Relaxed structures from a DFT study of one Mg atom on free-standing monolayer 1H-WSe2 with O in place of one Se of the upper face

They can include metastable forms and reference structures, such as a clean host or a free molecule. Learned potentials proposed many of the starting structures, and made any amorphous part.

A slab (MgOSe53W27), relaxed in r2SCAN+rVV10:
82
Lattice="14.8463 8.5715 0 -14.8463 8.5715 0 0 0 17" pbc="T T F"
Se -0.001 0.001 6.049
Se -1.662 2.851 6.231
Se 1.66 2.852 6.231
Se -11.548 8.585 6.231
Se 11.546 8.585 6.231
Se -1.64 14.28 6.23
Se 1.638 14.28 6.23
Se -4.959 2.863 6.268
Se 4.957 2.863 6.268
Se -9.9 5.715 6.266
Se -6.602 5.718 6.286
Se -3.304 5.71 6.28
Se -0.001 5.713 6.266
Se 3.302 5.71 6.28
Se 6.6 5.718 6.286
Se 9.898 5.715 6.266
Se -8.251 8.577 6.28
Se -4.95 8.572 6.29
Se -1.652 8.568 6.286
Se 1.65 8.568 6.286
Se 4.948 8.572 6.29
Se 8.249 8.577 6.28
Se -6.595 11.43 6.286
Se -3.295 11.428 6.28
Se -0.001 11.418 6.268
Se 3.292 11.428 6.28
Se 6.593 11.43 6.286
W -1.564 0.902 7.828
W 1.562 0.903 7.828
W -0.001 15.339 7.827
W -6.6 3.811 7.947
W -3.295 3.785 7.924
W -0.001 3.781 7.907
W 3.293 3.785 7.924
W 6.598 3.81 7.948
W -11.574 6.682 7.907
W -8.262 6.672 7.943
W -1.648 6.654 7.943
W 1.646 6.654 7.943
W 8.26 6.672 7.943
W 11.571 6.682 7.908
W -9.923 9.532 7.924
W -0.001 9.523 7.947
W 9.921 9.532 7.924
W -4.939 12.391 7.943
W -1.631 12.398 7.923
W 1.629 12.398 7.923
W 4.937 12.391 7.943
W -4.949 6.663 7.952
W 4.947 6.663 7.952
W -6.604 9.525 7.952
W -3.297 9.527 7.952
W 3.295 9.527 7.952
W 6.601 9.525 7.952
O -0.001 0 8.925
Se -4.937 2.85 9.605
Se -1.605 2.763 9.57
Se 1.602 2.763 9.57
Se 4.934 2.85 9.605
Se -9.933 5.735 9.596
Se -6.609 5.718 9.612
Se -3.291 5.685 9.605
Se -0.001 5.675 9.596
Se 3.289 5.685 9.605
Se 6.607 5.718 9.612
Se 9.931 5.735 9.596
Se -11.654 8.579 9.57
Se -8.28 8.579 9.605
Se -4.95 8.572 9.618
Se -1.648 8.562 9.612
Se 1.646 8.562 9.612
Se 4.948 8.572 9.618
Se 8.278 8.579 9.605
Se 11.651 8.579 9.57
Se -6.592 11.436 9.612
Se -0.001 11.444 9.604
Se 6.59 11.436 9.612
Se -3.279 11.453 9.605
Se 3.276 11.453 9.605
Se -1.591 14.374 9.57
Se 1.589 14.374 9.57
Mg 0 17.122 10.951

A slab (MgOSe53W27), relaxed in r2SCAN+rVV10:
82
Lattice="14.8463 8.5715 0 -14.8463 8.5715 0 0 0 17" pbc="T T F"
Se -0.001 0.022 6.049
Se -1.661 2.873 6.231
Se 1.659 2.873 6.231
Se -11.548 8.607 6.23
Se 11.546 8.607 6.23
Se -1.639 14.302 6.231
Se 1.637 14.302 6.231
Se -4.959 2.885 6.268
Se 4.957 2.885 6.268
Se -9.9 5.737 6.266
Se -6.602 5.74 6.285
Se -3.304 5.732 6.28
Se -0.001 5.735 6.267
Se 3.302 5.732 6.28
Se 6.6 5.74 6.285
Se 9.898 5.737 6.266
Se -8.251 8.599 6.28
Se -4.95 8.594 6.29
Se -1.652 8.589 6.286
Se 1.65 8.589 6.286
Se 4.948 8.594 6.29
Se 8.249 8.599 6.28
Se -0.001 11.44 6.268
Se -6.595 11.451 6.285
Se -3.294 11.45 6.28
Se 3.292 11.45 6.28
Se 6.593 11.451 6.285
W -1.564 0.925 7.827
W 1.562 0.925 7.828
W -0.001 15.361 7.829
W -6.601 3.832 7.947
W -3.295 3.807 7.923
W -0.001 3.802 7.908
W 3.293 3.807 7.923
W 6.598 3.832 7.947
W -11.573 6.704 7.907
W -8.262 6.694 7.943
W -1.648 6.675 7.943
W 1.646 6.675 7.943
W 8.26 6.694 7.943
W 11.571 6.704 7.907
W -0.001 9.545 7.947
W -9.923 9.554 7.924
W 9.921 9.555 7.924
W -4.939 12.412 7.943
W -1.632 12.42 7.924
W 1.63 12.42 7.924
W 4.937 12.412 7.943
W -4.949 6.685 7.952
W 4.947 6.685 7.952
W -6.604 9.547 7.952
W -3.297 9.549 7.952
W 3.295 9.549 7.952
W 6.601 9.547 7.952
O -0.001 0.023 8.926
Se -1.604 2.784 9.572
Se 1.602 2.784 9.572
Se -4.937 2.872 9.604
Se 4.935 2.872 9.604
Se -6.609 5.739 9.611
Se -3.291 5.706 9.605
Se -0.001 5.697 9.596
Se 3.289 5.706 9.605
Se 6.607 5.739 9.612
Se -9.933 5.756 9.595
Se 9.931 5.756 9.595
Se -11.654 8.601 9.57
Se -8.28 8.601 9.604
Se -4.95 8.594 9.618
Se -1.648 8.584 9.612
Se 1.646 8.584 9.612
Se 4.948 8.594 9.618
Se 8.278 8.601 9.604
Se 11.652 8.601 9.57
Se -6.592 11.458 9.612
Se -3.279 11.474 9.605
Se -0.001 11.466 9.604
Se 3.277 11.474 9.605
Se 6.59 11.458 9.612
Se -1.592 14.395 9.569
Se 1.59 14.395 9.569
Mg -0.007 0.084 10.951

A slab (MgOSe53W27), relaxed in r2SCAN+rVV10:
82
Lattice="14.8463 8.5715 0 -14.8463 8.5715 0 0 0 17" pbc="T T F"
Mg -0.001 14.92 5.482
Se -0.001 0.005 7.891
Se -1.663 2.844 8.128
Se 1.661 2.844 8.128
Se -11.545 8.586 8.125
Se 11.543 8.586 8.125
Se -1.648 14.27 8.112
Se 1.646 14.27 8.112
Se -6.599 5.712 8.186
Se -3.302 5.704 8.18
Se -0.001 5.712 8.161
Se 3.3 5.704 8.18
Se 6.597 5.712 8.187
Se 9.89 5.709 8.16
Se -8.249 8.571 8.18
Se -4.95 8.565 8.192
Se -1.652 8.561 8.185
Se 1.65 8.561 8.185
Se 4.948 8.565 8.192
Se 8.247 8.571 8.18
Se -9.89 11.428 8.17
Se -6.597 11.423 8.186
Se -3.298 11.42 8.175
Se -0.001 11.406 8.161
Se 3.296 11.421 8.175
Se 6.595 11.423 8.186
Se 9.887 11.428 8.171
Se 4.954 14.28 8.16
W -13.299 9.457 9.723
W 13.297 9.457 9.723
W -0.001 15.344 9.699
W -3.293 3.781 9.828
W -0.001 3.779 9.795
W 3.291 3.781 9.828
W -1.647 6.648 9.843
W 1.645 6.648 9.843
W -11.568 6.678 9.795
W -8.259 6.665 9.843
W 8.257 6.665 9.843
W 11.566 6.678 9.795
W -9.919 9.524 9.829
W -0.001 9.515 9.847
W 9.917 9.524 9.829
W -8.249 12.376 9.849
W -4.939 12.386 9.84
W -1.633 12.393 9.821
W 1.631 12.393 9.821
W 4.937 12.386 9.84
W 8.247 12.376 9.849
W -4.947 6.656 9.854
W 4.944 6.656 9.854
W -6.604 9.519 9.854
W -3.296 9.521 9.851
W 3.294 9.522 9.851
W 6.602 9.519 9.854
O -0.001 17.126 10.745
Se -1.608 2.756 11.448
Se 1.606 2.756 11.448
Se -11.649 8.574 11.447
Se 11.648 8.574 11.447
Se -1.585 14.366 11.439
Se 1.583 14.366 11.439
Se -6.608 5.711 11.514
Se -3.288 5.68 11.507
Se -0.001 5.664 11.492
Se 3.286 5.68 11.507
Se 6.606 5.711 11.514
Se -8.277 8.571 11.508
Se -4.948 8.566 11.518
Se -1.647 8.557 11.512
Se 1.645 8.557 11.512
Se 4.946 8.567 11.518
Se 8.275 8.571 11.508
Se -9.914 11.414 11.504
Se -6.591 11.431 11.512
Se -3.277 11.449 11.502
Se -0.001 11.443 11.497
Se 3.275 11.449 11.502
Se 6.589 11.432 11.512
Se 9.912 11.414 11.504
Se -4.911 14.303 11.49
Se 4.909 14.303 11.49

A slab (MgOSe53W27), relaxed in r2SCAN+rVV10:
82
Lattice="14.8463 8.5715 0 -14.8463 8.5715 0 0 0 17" pbc="T T F"
Mg -0.002 3.792 5.555
Se -0.001 17.107 7.838
Se -1.673 2.818 8.035
Se 1.671 2.818 8.035
Se -6.604 5.696 8.114
Se -3.313 5.693 8.096
Se -0.001 5.705 8.064
Se 3.31 5.693 8.096
Se 6.602 5.696 8.114
Se -1.656 8.549 8.109
Se 1.654 8.549 8.109
Se -11.55 8.558 8.055
Se -8.254 8.552 8.108
Se -4.954 8.551 8.119
Se 4.952 8.551 8.119
Se 8.252 8.552 8.108
Se 11.548 8.558 8.055
Se -9.889 11.411 8.096
Se -6.597 11.405 8.114
Se -3.297 11.406 8.108
Se -0.001 11.396 8.098
Se 3.295 11.406 8.108
Se 6.595 11.405 8.114
Se 9.887 11.411 8.096
Se -4.953 14.259 8.09
Se -1.637 14.252 8.058
Se 1.634 14.253 8.058
Se 4.951 14.259 8.09
W -13.303 9.439 9.649
W 13.301 9.439 9.649
W -0.001 3.761 9.693
W -3.278 15.224 9.724
W 3.276 15.224 9.724
W -0.001 15.327 9.656
W -3.292 3.772 9.75
W 3.289 3.772 9.75
W -8.264 6.647 9.771
W -4.952 6.641 9.78
W -1.653 6.629 9.763
W 1.651 6.629 9.763
W 4.95 6.641 9.78
W 8.261 6.647 9.771
W -9.927 9.506 9.754
W -6.608 9.502 9.781
W -3.3 9.505 9.779
W -0.001 9.497 9.772
W 3.297 9.505 9.779
W 6.606 9.502 9.781
W 9.924 9.506 9.754
W -8.249 12.359 9.776
W -4.942 12.366 9.772
W -1.636 12.372 9.757
W 1.634 12.373 9.757
W 4.94 12.366 9.772
W 8.247 12.359 9.776
O -0.001 17.118 10.683
Se -1.6 2.748 11.364
Se 1.598 2.748 11.364
Se -0.001 5.639 11.403
Se -6.609 5.694 11.441
Se -3.289 5.665 11.429
Se 3.287 5.665 11.429
Se 6.607 5.694 11.441
Se -4.952 8.549 11.445
Se -1.649 8.533 11.435
Se 1.646 8.533 11.435
Se 4.95 8.549 11.445
Se -11.656 8.559 11.376
Se -8.284 8.555 11.434
Se 8.281 8.554 11.434
Se 11.653 8.559 11.376
Se -9.921 11.4 11.426
Se -6.596 11.413 11.442
Se -3.283 11.426 11.436
Se -0.001 11.417 11.43
Se 3.28 11.426 11.436
Se 6.593 11.413 11.442
Se 9.918 11.4 11.426
Se -4.912 14.283 11.422
Se -1.593 14.341 11.38
Se 1.59 14.341 11.38
Se 4.91 14.283 11.422

A slab (MgOSe53W27), relaxed in r2SCAN+rVV10:
82
Lattice="14.8463 8.5715 0 -14.8463 8.5715 0 0 0 17" pbc="T T F"
Se 0.025 0.544 6.315
Se -2.108 13.87 6.353
Se 11.458 8.658 6.658
Se -1.72 3.04 6.756
Se 1.715 3.002 6.796
Se 9.725 5.645 6.789
Se -4.994 2.907 6.864
Se 6.532 5.659 6.94
Se -3.329 5.785 6.914
Se -0.006 5.799 6.893
Se 8.19 8.545 6.88
Se -3.406 11.282 6.892
Se -6.6 5.723 6.973
Se 3.3 5.728 6.956
Se -11.572 8.457 7.011
Se 4.938 8.549 6.957
Se -8.304 8.554 7.014
Se -5.008 8.557 6.979
Se -1.661 8.597 6.962
Se 1.657 8.584 6.965
Se -9.926 11.361 6.98
Se -6.675 11.371 6.962
Se 0.069 11.421 6.953
Se 3.314 11.432 7.038
Se 6.59 11.406 6.963
Se 5.017 14.228 6.973
Mg -0.678 15.557 7.061
Se 1.625 14.34 7.275
W -1.678 1.054 8.262
W 11.457 6.699 8.261
W 1.493 1.105 8.406
W -1.699 12.294 8.441
W -3.316 3.846 8.526
W -0.013 3.843 8.48
W 8.22 6.63 8.548
W 9.907 9.524 8.463
W -4.979 12.368 8.546
W 3.273 3.804 8.604
W 4.944 6.647 8.629
W -4.948 6.666 8.637
W -1.665 6.678 8.594
W 1.637 6.672 8.611
W -3.346 9.497 8.635
W 0.004 9.534 8.631
W 3.32 9.483 8.649
W 6.609 9.489 8.604
W -8.294 12.351 8.637
W 8.258 12.362 8.604
W -8.227 6.64 8.67
W -9.983 9.478 8.656
W -6.64 9.501 8.665
W 5.009 12.356 8.686
W 1.686 12.336 8.753
W 3.493 15.059 8.76
W 0.875 15.683 9.3
O -0.086 0.236 9.379
Se -1.369 14.512 9.633
Se 11.66 8.55 9.986
Se -1.646 2.792 10.097
Se -4.846 14.334 10.122
Se 1.551 2.847 10.203
Se -0.025 5.679 10.231
Se 8.325 8.543 10.198
Se 9.944 11.373 10.197
Se -3.303 11.477 10.215
Se 4.881 2.824 10.305
Se -6.548 5.673 10.306
Se -3.283 5.684 10.264
Se 3.275 5.696 10.283
Se 6.615 5.7 10.279
Se -11.871 8.509 10.259
Se 4.985 8.533 10.301
Se -8.309 8.562 10.333
Se -4.972 8.56 10.325
Se -1.66 8.563 10.283
Se 1.637 8.553 10.3
Se 3.372 11.323 10.35
Se -6.597 11.447 10.281
Se 6.67 11.359 10.303
Se -0.105 11.455 10.274
Se -9.719 5.634 10.424
Se 1.982 14.017 10.685

A slab (MgOSe53W27), relaxed in r2SCAN+rVV10:
82
Lattice="14.8463 8.5715 0 -14.8463 8.5715 0 0 0 17" pbc="T T F"
Se 0.08 0.315 6.624
Se 1.687 3.255 6.702
Se -1.986 14.037 6.756
Se -1.665 2.948 6.891
Se 4.923 2.884 6.918
Se -3.329 5.723 6.939
Se 6.566 5.728 6.949
Se 9.778 5.66 6.939
Se -0.042 5.875 6.897
Se 3.325 5.856 6.93
Se -8.306 8.54 6.948
Se 11.636 8.517 6.944
Se -11.623 8.57 6.916
Se -3.46 11.299 6.917
Se -0.056 11.375 6.943
Se 1.731 14.24 6.902
Se 5.082 14.185 6.859
Se -6.587 5.669 6.966
Se -5.035 8.515 6.951
Se -1.716 8.589 6.951
Se 1.653 8.627 6.951
Se 4.978 8.61 6.962
Se 8.29 8.56 6.967
Se -6.68 11.388 6.954
Se 3.317 11.418 6.957
Se 6.636 11.385 6.972
Se 9.917 11.396 6.951
W 1.585 1.534 8.411
W 1.291 16.244 8.436
W -1.481 1.021 8.498
W 0.019 3.97 8.527
Mg -0.396 14.382 8.51
W -3.295 3.821 8.599
W 6.537 3.815 8.611
W 3.289 3.931 8.564
W -8.254 6.622 8.624
W -4.969 6.634 8.63
W 8.209 6.649 8.625
W -1.696 6.7 8.607
W 1.634 6.735 8.6
W 4.957 6.723 8.627
W -9.958 9.55 8.579
W -6.674 9.479 8.623
W -3.413 9.463 8.626
W -0.035 9.515 8.617
W 3.32 9.542 8.633
W 6.638 9.504 8.641
W 9.981 9.494 8.611
W -1.824 12.158 8.6
W -5.036 12.324 8.617
W 1.621 12.297 8.609
W 8.276 12.34 8.634
W 4.99 12.363 8.632
W 3.55 15.039 8.586
W -3.403 15.141 8.583
O 0.178 0.455 9.519
Se -11.748 8.59 10.12
Se -1.576 2.87 10.204
Se 11.748 8.523 10.189
Se 1.623 14.351 10.205
Se 4.875 2.868 10.252
Se 1.624 3.088 10.297
Se -6.593 5.676 10.298
Se -3.304 5.698 10.289
Se 6.565 5.712 10.296
Se 9.817 5.672 10.282
Se -0.03 5.797 10.26
Se 3.294 5.795 10.271
Se -5.037 8.52 10.306
Se -8.349 8.559 10.271
Se -1.706 8.573 10.284
Se 1.639 8.601 10.285
Se 4.969 8.598 10.311
Se 8.321 8.557 10.29
Se -3.443 11.32 10.315
Se -6.687 11.395 10.283
Se -0.062 11.391 10.276
Se 3.293 11.439 10.299
Se 6.635 11.393 10.305
Se 9.954 11.387 10.283
Se -1.918 14.082 10.361
Se 5.036 14.217 10.376
